Relaxed structures from a DFT study of the etch step CF3I(g) → CF3 (on 1 O and 1 Zr) + I (on 2 Zr) (CF3I breaking its C-I bond) on bare monoclinic ZrO2(-111)

They can include metastable forms, forms that only their symmetry keeps from distorting, and reference structures, such as a clean host or a free molecule. Many lattices were held, and may come from another functional. Learned potentials proposed many of the starting structures, and made any amorphous part.

A slab (1 C, 3 F, 1 I, 72 O and 36 Zr atoms), relaxed in r2SCAN+rVV10 with the first 36 atoms held:
113
Lattice="11.9703 0 0 -4.9808 11.1149 0 0 0 25" pbc="T T F"
O 8.003 3.232 6
O 2.352 6.937 6
O -3.298 10.642 6
O 10.682 0.442 6.446
O 5.031 4.147 6.446
O -0.619 7.852 6.446
O 4.436 0.532 6.537
O -1.214 4.237 6.537
O 5.106 7.942 6.537
O 8.232 0.659 6.927
Zr 9.528 2.347 6.899
O 2.582 4.364 6.927
Zr 3.877 6.052 6.899
O -3.069 8.069 6.927
Zr -1.773 9.757 6.899
O 1.8 2.027 7.142
O 8.12 5.732 7.142
O 2.47 9.437 7.142
Zr 3.832 2.599 7.155
Zr -1.819 6.304 7.155
Zr 4.501 10.009 7.155
Zr 6.307 0.128 7.431
Zr 0.589 0.353 7.428
Zr 0.657 3.833 7.431
Zr 6.909 4.058 7.428
Zr 6.976 7.538 7.431
Zr 1.258 7.763 7.428
O 5.876 2.143 7.948
O 0.226 5.848 7.948
O 6.546 9.553 7.948
O -0.562 2.257 8.149
O 5.758 5.962 8.149
O 0.108 9.667 8.149
O 8.593 3.098 8.498
O 2.943 6.803 8.498
O -2.708 10.508 8.498
O 3.773 2.955 9.142
O -1.878 6.656 9.138
O 4.445 10.358 9.141
O 6.693 0.211 9.513
O 1.041 3.919 9.514
O 7.358 7.626 9.511
O 0.244 0.303 9.739
O 6.561 4.005 9.738
O 0.913 7.712 9.738
Zr 5.54 2.067 10.048
Zr -0.108 5.774 10.053
Zr 6.212 9.477 10.051
O 4.254 0.471 10.213
O -1.395 4.175 10.226
O 4.919 7.881 10.218
Zr -0.277 2.288 10.295
Zr 6.041 5.994 10.289
Zr 0.394 9.699 10.293
Zr 8.615 3.603 10.518
Zr 2.963 7.305 10.524
Zr -2.684 11.019 10.52
O 9.733 1.718 10.592
O 4.088 5.425 10.607
O -1.566 9.138 10.595
Zr 8.45 0.121 10.761
Zr 2.792 3.831 10.769
Zr -2.853 7.539 10.756
O 1.781 1.896 11.081
O 8.1 5.594 11.071
O 2.449 9.294 11.08
O 7.296 1.974 11.299
O 1.645 5.682 11.304
O -4.004 9.39 11.3
O 4.564 2.943 11.668
O -1.088 6.677 11.654
O 5.242 10.362 11.674
O -0.275 2.734 12.325
O 6.073 6.5 12.311
O 0.408 10.18 12.322
O 8.9 3.634 12.66
O 3.237 7.333 12.68
O -2.403 11.053 12.661
O 8.112 0.042 12.862
O 2.466 3.758 12.88
O -3.185 7.46 12.861
Zr 1.427 1.838 13.395
Zr 7.685 2.056 13.381
Zr 7.75 5.541 13.383
Zr 2.021 5.767 13.411
Zr 2.1 9.24 13.391
Zr -3.611 9.478 13.384
Zr 4.52 3.282 13.648
Zr -1.153 6.992 13.643
O 0.229 0.163 13.713
O 6.549 3.86 13.681
O 0.06 5.217 13.745
O 0.882 7.56 13.708
Zr 5.181 10.709 13.66
O 5.758 1.522 13.875
Zr -1.202 3.545 13.907
Zr 5.145 7.262 13.904
O 6.43 8.946 13.875
Zr -0.522 10.949 13.92
O 9.546 1.651 14.285
O 3.977 5.355 14.259
O -1.751 9.076 14.283
O 3.311 1.741 14.373
O -2.352 5.453 14.37
O 3.983 9.158 14.365
O 0.336 2.691 14.822
O 6.666 6.378 14.812
O 1.011 10.074 14.818
I 2.273 5.155 16.555
F -0.637 5.149 16.791
C 0.388 4.908 17.619
F 0.276 3.672 18.082
F 0.308 5.76 18.639

A slab (1 C, 3 F, 1 I, 72 O and 36 Zr atoms), relaxed in r2SCAN+rVV10 with the first 36 atoms held:
113
Lattice="11.9703 0 0 -4.9808 11.1149 0 0 0 25" pbc="T T F"
O 8.003 3.232 6
O 2.352 6.937 6
O -3.298 10.642 6
O 10.682 0.442 6.446
O 5.031 4.147 6.446
O -0.619 7.852 6.446
O 4.436 0.532 6.537
O -1.214 4.237 6.537
O 5.106 7.942 6.537
O 8.232 0.659 6.927
Zr 9.528 2.347 6.899
O 2.582 4.364 6.927
Zr 3.877 6.052 6.899
O -3.069 8.069 6.927
Zr -1.773 9.757 6.899
O 1.8 2.027 7.142
O 8.12 5.732 7.142
O 2.47 9.437 7.142
Zr 3.832 2.599 7.155
Zr -1.819 6.304 7.155
Zr 4.501 10.009 7.155
Zr 6.307 0.128 7.431
Zr 0.589 0.353 7.428
Zr 0.657 3.833 7.431
Zr 6.909 4.058 7.428
Zr 6.976 7.538 7.431
Zr 1.258 7.763 7.428
O 5.876 2.143 7.948
O 0.226 5.848 7.948
O 6.546 9.553 7.948
O -0.562 2.257 8.149
O 5.758 5.962 8.149
O 0.108 9.667 8.149
O 8.593 3.098 8.498
O 2.943 6.803 8.498
O -2.708 10.508 8.498
O 3.768 2.962 9.141
O -1.875 6.659 9.132
O 4.449 10.373 9.14
O 6.699 0.218 9.513
O 1.043 3.909 9.521
O 7.359 7.633 9.509
O 0.251 0.316 9.734
O 6.555 4.01 9.737
O 0.912 7.714 9.746
Zr 5.536 2.072 10.043
Zr 6.209 9.48 10.049
Zr -0.092 5.775 10.058
O 4.252 0.465 10.179
O -1.392 4.168 10.224
O 4.914 7.89 10.207
Zr -0.292 2.3 10.311
Zr 6.038 6.017 10.311
Zr 0.406 9.704 10.301
Zr 8.602 3.615 10.501
Zr 2.956 7.304 10.54
Zr -2.672 10.995 10.481
O 9.733 1.733 10.6
O 4.095 5.429 10.602
O -1.55 9.128 10.618
Zr -2.857 7.528 10.747
Zr 8.45 0.128 10.76
Zr 2.798 3.867 10.774
O 1.789 1.878 11.081
O 8.083 5.601 11.064
O 2.468 9.302 11.075
O 7.299 1.992 11.3
O 1.654 5.68 11.3
O -3.998 9.4 11.292
O -1.142 6.597 11.642
O 4.543 2.918 11.661
O 5.269 10.394 11.662
O 6.069 6.567 12.324
O 0.46 10.279 12.304
O -0.241 2.737 12.394
O 8.948 3.649 12.637
O -2.38 11.065 12.625
O 3.266 7.344 12.689
O 8.133 0.066 12.859
O 2.416 3.733 12.882
O -3.18 7.48 12.851
Zr 1.57 1.748 13.224
Zr 7.693 2.055 13.38
Zr 7.699 5.594 13.379
O 0.82 7.595 13.359
Zr 2.126 9.223 13.384
Zr -3.613 9.474 13.377
Zr 2.058 5.778 13.487
Zr 4.545 3.286 13.634
O 6.581 3.861 13.597
Zr -1.135 7.023 13.612
Zr 5.219 10.744 13.641
O 0.286 0.212 13.726
Zr -1.322 3.637 13.854
O 0.085 5.213 13.865
O 6.458 8.972 13.896
Zr -0.478 10.94 13.927
O 5.81 1.525 13.96
O 4.098 5.251 14.012
Zr 5.084 7.275 13.983
O -1.731 9.086 14.249
O 3.314 1.708 14.346
O 9.597 1.716 14.264
O -2.367 5.462 14.318
O 4.036 9.234 14.297
O 6.658 6.392 14.827
O 1.011 10.019 14.811
O 0.479 2.682 14.938
C 0.121 2.684 16.176
F -1.088 3.475 16.244
I 2.565 6.894 16.202
F -0.222 1.493 16.685
F 0.964 3.263 17.022

A slab (1 C, 3 F, 1 I, 72 O and 36 Zr atoms), relaxed in r2SCAN+rVV10 with the first 36 atoms held:
113
Lattice="11.9703 0 0 -4.9808 11.1149 0 0 0 25" pbc="T T F"
O 8.003 3.232 6
O 2.352 6.937 6
O -3.298 10.642 6
O 10.682 0.442 6.446
O 5.031 4.147 6.446
O -0.619 7.852 6.446
O 4.436 0.532 6.537
O -1.214 4.237 6.537
O 5.106 7.942 6.537
O 8.232 0.659 6.927
Zr 9.528 2.347 6.899
O 2.582 4.364 6.927
Zr 3.877 6.052 6.899
O -3.069 8.069 6.927
Zr -1.773 9.757 6.899
O 1.8 2.027 7.142
O 8.12 5.732 7.142
O 2.47 9.437 7.142
Zr 3.832 2.599 7.155
Zr -1.819 6.304 7.155
Zr 4.501 10.009 7.155
Zr 6.307 0.128 7.431
Zr 0.589 0.353 7.428
Zr 0.657 3.833 7.431
Zr 6.909 4.058 7.428
Zr 6.976 7.538 7.431
Zr 1.258 7.763 7.428
O 5.876 2.143 7.948
O 0.226 5.848 7.948
O 6.546 9.553 7.948
O -0.562 2.257 8.149
O 5.758 5.962 8.149
O 0.108 9.667 8.149
O 8.593 3.098 8.498
O 2.943 6.803 8.498
O -2.708 10.508 8.498
O 3.775 2.96 9.14
O -1.876 6.664 9.137
O 4.446 10.362 9.141
O 6.695 0.213 9.512
O 1.042 3.919 9.513
O 7.361 7.626 9.512
O 0.244 0.303 9.739
O 6.561 4.006 9.738
O 0.912 7.713 9.739
Zr 5.54 2.068 10.049
Zr -0.11 5.776 10.055
Zr 6.213 9.477 10.051
O 4.251 0.472 10.196
O -1.398 4.175 10.21
O 4.919 7.882 10.21
Zr -0.277 2.291 10.291
Zr 6.042 5.996 10.289
Zr 0.395 9.702 10.292
Zr 8.615 3.605 10.518
Zr 2.964 7.306 10.523
Zr -2.682 11.021 10.518
O 9.736 1.719 10.599
O 4.091 5.426 10.61
O -1.56 9.138 10.611
Zr 8.451 0.124 10.759
Zr 2.793 3.833 10.765
Zr -2.85 7.537 10.76
O 1.78 1.898 11.076
O 8.099 5.596 11.072
O 2.451 9.296 11.078
O 7.295 1.975 11.299
O 1.647 5.683 11.299
O -4.001 9.391 11.299
O 4.56 2.936 11.671
O -1.101 6.651 11.66
O 5.24 10.356 11.674
O -0.262 2.771 12.317
O 6.079 6.516 12.308
O 0.425 10.234 12.31
O 8.904 3.635 12.656
O 3.257 7.335 12.678
O -2.398 11.063 12.659
O 8.118 0.049 12.861
O 2.464 3.766 12.873
O -3.184 7.466 12.867
Zr 1.431 1.847 13.388
Zr 7.686 2.062 13.38
Zr 7.755 5.544 13.379
Zr 2.029 5.775 13.403
Zr 2.104 9.25 13.376
Zr -3.609 9.486 13.38
O 0.872 7.583 13.594
O 0.227 0.172 13.689
Zr 4.518 3.296 13.652
O 6.548 3.869 13.657
Zr -1.154 7.006 13.654
Zr 5.182 10.713 13.658
O 0.077 5.239 13.816
O 5.768 1.535 13.914
Zr -1.198 3.552 13.905
Zr 5.15 7.267 13.904
O 6.435 8.953 13.893
Zr -0.517 10.963 13.913
O 9.551 1.66 14.284
O 3.964 5.347 14.271
O -1.75 9.09 14.276
O 3.311 1.753 14.371
O -2.353 5.446 14.363
O 3.983 9.164 14.365
O 0.34 2.69 14.816
O 6.665 6.373 14.813
O 1.002 10.056 14.812
F -0.564 7.099 16.24
I 2.037 5.808 16.592
F -0.753 5.068 16.984
C -0.041 6.179 17.087
F -0.159 6.66 18.314

A slab (1 C, 3 F, 1 I, 72 O and 36 Zr atoms), relaxed in r2SCAN+rVV10 with the first 36 atoms held:
113
Lattice="11.9703 0 0 -4.9808 11.1149 0 0 0 25" pbc="T T F"
O 8.003 3.232 6
O 2.352 6.937 6
O -3.298 10.642 6
O 10.682 0.442 6.446
O 5.031 4.147 6.446
O -0.619 7.852 6.446
O 4.436 0.532 6.537
O -1.214 4.237 6.537
O 5.106 7.942 6.537
O 8.232 0.659 6.927
Zr 9.528 2.347 6.899
O 2.582 4.364 6.927
Zr 3.877 6.052 6.899
O -3.069 8.069 6.927
Zr -1.773 9.757 6.899
O 1.8 2.027 7.142
O 8.12 5.732 7.142
O 2.47 9.437 7.142
Zr 3.832 2.599 7.155
Zr -1.819 6.304 7.155
Zr 4.501 10.009 7.155
Zr 6.307 0.128 7.431
Zr 0.589 0.353 7.428
Zr 0.657 3.833 7.431
Zr 6.909 4.058 7.428
Zr 6.976 7.538 7.431
Zr 1.258 7.763 7.428
O 5.876 2.143 7.948
O 0.226 5.848 7.948
O 6.546 9.553 7.948
O -0.562 2.257 8.149
O 5.758 5.962 8.149
O 0.108 9.667 8.149
O 8.593 3.098 8.498
O 2.943 6.803 8.498
O -2.708 10.508 8.498
O 3.777 2.966 9.139
O -1.874 6.666 9.14
O 4.451 10.373 9.139
O 6.693 0.216 9.511
O 1.043 3.922 9.513
O 7.365 7.629 9.512
O 0.243 0.302 9.741
O 6.56 4.01 9.74
O 0.911 7.714 9.739
Zr 5.535 2.072 10.055
Zr -0.11 5.774 10.05
Zr 6.215 9.479 10.052
O 4.248 0.47 10.189
O -1.402 4.178 10.196
O 4.915 7.885 10.18
Zr -0.276 2.295 10.293
Zr 6.038 6 10.29
Zr 0.394 9.708 10.29
Zr 8.616 3.607 10.517
Zr 2.967 7.319 10.516
Zr -2.683 11.02 10.522
O 9.744 1.723 10.613
O 4.094 5.431 10.628
O -1.559 9.134 10.614
Zr 8.452 0.126 10.754
Zr 2.801 3.825 10.768
Zr -2.85 7.542 10.759
O 1.776 1.895 11.074
O 8.096 5.6 11.072
O 2.446 9.309 11.067
O 7.304 1.975 11.287
O 1.647 5.685 11.298
O -4.002 9.389 11.303
O 4.537 2.913 11.673
O -1.092 6.641 11.674
O 5.233 10.339 11.678
O -0.245 2.82 12.313
O 6.094 6.587 12.298
O 0.422 10.239 12.311
O 8.923 3.651 12.658
O 3.253 7.369 12.652
O -2.394 11.06 12.663
O 8.117 0.06 12.857
O 2.465 3.763 12.877
O -3.185 7.466 12.867
Zr 7.76 5.548 13.346
Zr 1.437 1.848 13.385
Zr 7.681 2.071 13.364
Zr 2.023 5.787 13.371
Zr 2.102 9.266 13.374
Zr -3.612 9.482 13.385
O 6.525 3.892 13.465
O 0.219 0.172 13.645
O 0.884 7.591 13.641
Zr 4.505 3.316 13.677
Zr -1.146 7.01 13.659
Zr 5.183 10.72 13.66
O 5.772 1.559 13.91
Zr -1.187 3.556 13.916
O 0.105 5.254 13.914
Zr 5.122 7.272 13.893
O 6.446 8.948 13.946
Zr -0.513 10.978 13.92
O 3.891 5.411 14.247
O 9.557 1.666 14.269
O -1.743 9.08 14.277
O 3.313 1.75 14.372
O -2.354 5.46 14.365
O 3.982 9.168 14.356
O 0.336 2.661 14.813
O 6.604 6.279 14.819
O 1.011 10.081 14.808
I 5.769 4.073 16.679
F 5.389 1.217 17.157
C 5.092 2.342 17.81
F 3.773 2.388 17.987
F 5.679 2.303 19.005

A slab (1 C, 3 F, 1 I, 72 O and 36 Zr atoms), relaxed in r2SCAN+rVV10 with the first 36 atoms held:
113
Lattice="11.9703 0 0 -4.9808 11.1149 0 0 0 25" pbc="T T F"
O 8.003 3.232 6
O 2.352 6.937 6
O -3.298 10.642 6
O 10.682 0.442 6.446
O 5.031 4.147 6.446
O -0.619 7.852 6.446
O 4.436 0.532 6.537
O -1.214 4.237 6.537
O 5.106 7.942 6.537
O 8.232 0.659 6.927
Zr 9.528 2.347 6.899
O 2.582 4.364 6.927
Zr 3.877 6.052 6.899
O -3.069 8.069 6.927
Zr -1.773 9.757 6.899
O 1.8 2.027 7.142
O 8.12 5.732 7.142
O 2.47 9.437 7.142
Zr 3.832 2.599 7.155
Zr -1.819 6.304 7.155
Zr 4.501 10.009 7.155
Zr 6.307 0.128 7.431
Zr 0.589 0.353 7.428
Zr 0.657 3.833 7.431
Zr 6.909 4.058 7.428
Zr 6.976 7.538 7.431
Zr 1.258 7.763 7.428
O 5.876 2.143 7.948
O 0.226 5.848 7.948
O 6.546 9.553 7.948
O -0.562 2.257 8.149
O 5.758 5.962 8.149
O 0.108 9.667 8.149
O 8.593 3.098 8.498
O 2.943 6.803 8.498
O -2.708 10.508 8.498
O 3.777 2.964 9.138
O -1.872 6.666 9.14
O 4.449 10.373 9.14
O 6.694 0.217 9.512
O 1.043 3.922 9.512
O 7.365 7.629 9.511
O 0.242 0.303 9.739
O 6.561 4.008 9.74
O 0.913 7.715 9.739
Zr 5.539 2.07 10.054
Zr -0.109 5.774 10.05
Zr 6.213 9.479 10.051
O 4.248 0.47 10.19
O -1.401 4.178 10.198
O 4.916 7.884 10.184
Zr -0.277 2.294 10.291
Zr 6.04 5.999 10.29
Zr 0.394 9.706 10.29
Zr 8.615 3.607 10.521
Zr 2.968 7.317 10.518
Zr -2.683 11.02 10.519
O 9.743 1.723 10.612
O 4.094 5.429 10.624
O -1.558 9.134 10.613
Zr 8.451 0.129 10.759
Zr 2.798 3.827 10.762
Zr -2.85 7.54 10.758
O 1.777 1.894 11.072
O 8.099 5.6 11.07
O 2.448 9.307 11.073
O 7.3 1.977 11.297
O 1.648 5.685 11.298
O -4.002 9.39 11.301
O 4.541 2.916 11.67
O -1.088 6.642 11.673
O 5.231 10.344 11.676
O -0.244 2.82 12.311
O 6.088 6.57 12.299
O 0.425 10.24 12.31
O 8.918 3.647 12.664
O 3.257 7.361 12.659
O -2.391 11.056 12.659
O 8.116 0.063 12.864
O 2.466 3.764 12.868
O -3.178 7.469 12.863
Zr 1.437 1.848 13.379
Zr 7.683 2.075 13.381
Zr 7.758 5.554 13.359
Zr 2.035 5.782 13.376
Zr 2.11 9.26 13.373
Zr -3.61 9.482 13.382
O 6.52 3.894 13.507
O 0.224 0.174 13.645
O 0.89 7.587 13.646
Zr 4.506 3.317 13.66
Zr -1.139 7.008 13.656
Zr 5.184 10.722 13.658
O 5.771 1.558 13.927
Zr -1.184 3.557 13.913
O 0.114 5.253 13.911
Zr 5.142 7.269 13.906
O 6.443 8.958 13.933
Zr -0.514 10.974 13.913
O 9.569 1.664 14.27
O 3.902 5.386 14.266
O -1.742 9.083 14.283
O 3.311 1.749 14.36
O -2.342 5.459 14.364
O 3.983 9.17 14.364
O 0.34 2.663 14.812
O 6.646 6.336 14.804
O 1.008 10.067 14.808
F 7.377 2.917 16.124
F 5.301 3.599 16.156
C 6.28 3.031 16.898
I 5.665 1.118 17.625
F 6.566 3.865 17.879
